Relaxed crystal structures

FeNiB (Fmmm), relaxed in r2SCAN:
{"group": "Fmmm", "cell": {"a": 7.029, "b": 7.238, "c": 4.178}, "sites": [["Fe", "8g", 0.1681, 0, 0], ["Ni", "8h", 0, 0.3327, 0], ["B", "8f", 0.25, 0.25, 0.25]]}

Fe3Ru2Si3 (P63/mcm), relaxed in r2SCAN:
{"group": "P6_3/mcm", "cell": {"a": 6.725, "c": 5.228}, "sites": [["Ru", "4d", "1/3", "2/3", 0], ["Fe", "6g", 0.2393, 0, 0.25], ["Si", "6g", 0.6048, 0, 0.25]]}

Nb2Fe9Ni3P7 (P-6), relaxed in r2SCAN:
{"group": "P-6", "cell": {"a": 8.869, "c": 3.544}, "sites": [["Nb", "1c", "1/3", "2/3", 0], ["Nb", "1f", "2/3", "1/3", 0.5], ["Fe", "3k", 0.3864, 0.4348, 0.5], ["Fe", "3k", 0.2153, 0.0894, 0.5], ["Fe", "3j", 0.4334, 0.0647, 0], ["Ni", "3j", 0.1597, 0.2788, 0], ["P", "3k", 0.1233, 0.4152, 0.5], ["P", "3j", 0.4183, 0.2995, 0], ["P", "1a", 0, 0, 0]]}

Fe3NiP3 (Pnma), relaxed in r2SCAN:
{"group": "Pnma", "cell": {"a": 11.21, "b": 3.081, "c": 9.512}, "sites": [["Fe", "4c", 0.02, 0.25, 0.1213], ["Fe", "4c", 0.2723, 0.25, 0.5726], ["Fe", "4c", 0.0696, 0.25, 0.4186], ["Ni", "4c", 0.2843, 0.25, 0.2952], ["P", "4c", 0.379, 0.25, 0.7639], ["P", "4c", 0.1294, 0.25, 0.9277], ["P", "4c", 0.3761, 0.25, 0.0885]]}

FeNiB (C2), relaxed in r2SCAN:
{"group": "C2", "cell": {"a": 6.519, "b": 5.028, "c": 6.597, "beta": 100.1}, "sites": [["Ni", "4c", 0.7052, 0.1667, 0.0413], ["Ni", "4c", 0.5391, 0.8253, 0.2092], ["Fe", "4c", 0.4577, 0.3263, 0.2941], ["Fe", "4c", 0.29, 0.6543, 0.4602], ["B", "2a", 0, 0.0023, 0], ["B", "4c", 0.2463, -0.0048, 0.2393], ["B", "2b", 0, 0.4825, 0.5]]}
